Relaxed surfaces of GaK3As2 (Ibam)

Miller indices refer to the conventional cell with roughly a = 7.4 Å, b = 14.2 Å, c = 6.7 Å. A slab's termination, or an adsorbate's site, needn't be the most stable one. Unless it was free, the lattice is the bulk crystal's, which may come from another functional.

A (010) slab (8 As, 4 Ga and 12 K atoms), relaxed in r2SCAN+rVV10:
24
Lattice="6.5961 0 0 0 7.5886 0 0 0 27.4748" pbc="T T F"
K 3.298 2.238 7.597
K 0 5.35 7.597
As 0 2.412 8.79
As 3.298 5.176 8.79
Ga 1.649 3.794 10.148
Ga 4.947 3.794 10.148
K 1.649 0 10.153
K 4.947 0 10.153
As 3.298 2.414 11.504
As 0 5.174 11.504
K 0 2.183 12.691
K 3.298 5.405 12.691
K 3.298 1.611 14.784
K 0 5.978 14.784
As 0 1.38 15.971
As 3.298 6.209 15.971
Ga 1.649 0 17.327
Ga 4.947 0 17.327
K 1.649 3.794 17.322
K 4.947 3.794 17.322
As 3.298 1.382 18.685
As 0 6.206 18.685
K 0 1.556 19.877
K 3.298 6.033 19.877

A (141) slab (16 As, 8 Ga and 24 K atoms), relaxed in r2SCAN+rVV10:
48
Lattice="10.0546 0 0 3.6271 12.1527 0 0 0 29.3808" pbc="T T F"
K 8.07 7.192 7.822
K 5.386 9.677 9.32
As 10.415 6.316 9.723
Ga 10.659 8.723 9.986
As 6.205 5.883 10.089
K 10.175 12.104 10.268
K 8.51 3.65 10.444
As 8.359 9.439 10.539
K 3.711 3.426 10.619
As 12.54 10.015 10.609
K 3.337 6.945 10.675
Ga 8.277 6.935 10.996
Ga 6.111 4.971 12.463
As 6.064 2.42 12.57
K 11.164 5.125 12.622
As 1.763 1.992 13.105
K 5.771 8.273 13.07
K 10.491 8.652 13.145
K 7.55 11.8 13.072
K 13.271 11.551 13.348
As 8.193 6.109 13.359
As 4.017 5.484 13.761
Ga 3.942 2.956 13.952
K 8.937 3.06 14.084
K 6.845 0.852 15.296
Ga 1.785 0.956 15.428
As 5.338 10.581 15.62
K 6.139 4.513 16.032
As 11.216 9.956 16.021
K 8.919 7.413 16.236
As 3.965 1.919 16.275
K 1.804 4.264 16.308
K 3.584 7.792 16.311
As 9.718 1.492 16.811
K 8.245 10.939 16.759
Ga 13.298 11.093 16.918
Ga 11.133 9.13 18.385
K 6.017 9.12 18.706
K 2.016 0.486 18.762
As 6.869 6.05 18.772
As 11.05 6.625 18.841
K 7.272 0.262 18.937
K 9.235 3.961 19.113
As 3.15 10.181 19.292
Ga 8.75 7.341 19.395
As 8.994 9.749 19.658
K 3.969 6.387 20.061
K 11.34 8.872 21.558

A (011) slab (8 As, 4 Ga and 12 K atoms), relaxed in r2SCAN+rVV10:
24
Lattice="7.5886 0 0 -3.7943 7.7091 0 0 0 26.3491" pbc="T T F"
K -0.934 7.662 7.03
As 1.281 2.582 7.706
K 5.603 3.271 8.211
Ga 0.329 0.847 8.952
K 2.011 5.409 9.113
As -2.523 6.348 9.513
As 6.181 1.12 10.664
K 1.877 2.209 11.296
K -0.032 6.959 11.435
Ga 3.745 6.943 11.637
K 5.469 4.095 12.158
As 2.373 5.118 12.717
As -2.373 7.479 13.632
K 5.914 0.792 14.191
Ga 3.844 5.654 14.712
K 0.032 5.637 14.914
K 1.917 2.678 15.053
As 5.202 3.767 15.685
As 2.523 6.249 16.836
K -2.011 7.188 17.237
Ga 3.465 4.041 17.397
K 5.78 1.616 18.138
As 2.513 2.305 18.643
K 0.934 4.934 19.319

A (010) slab (12 As, 6 Ga and 18 K atoms), relaxed in r2SCAN+rVV10 with the first 12 atoms held:
36
Lattice="6.5961 0 0 0 7.5886 0 0 0 34.4428" pbc="T T F"
K 3.298 1.601 14.748
K 0 5.987 14.748
As 0 1.383 15.895
As 3.298 6.205 15.895
Ga 1.649 0 17.221
Ga 4.947 0 17.221
K 1.649 3.794 17.221
K 4.947 3.794 17.221
As 3.298 1.383 18.548
As 0 6.205 18.548
K 0 1.601 19.695
K 3.298 5.987 19.695
K 3.298 2.235 7.555
K 0 5.353 7.555
As 0 2.41 8.735
As 3.298 5.178 8.735
K 1.649 0 10.103
K 4.947 0 10.103
Ga 1.649 3.794 10.094
Ga 4.947 3.794 10.094
As 3.298 2.416 11.453
As 0 5.173 11.453
K 0 2.18 12.622
K 3.298 5.409 12.622
K 3.298 2.18 21.821
K 0 5.409 21.821
As 0 2.416 22.99
As 3.298 5.173 22.99
K 1.649 0 24.34
K 4.947 0 24.34
Ga 1.649 3.794 24.349
Ga 4.947 3.794 24.349
As 3.298 2.41 25.708
As 0 5.178 25.708
K 0 2.235 26.888
K 3.298 5.353 26.888
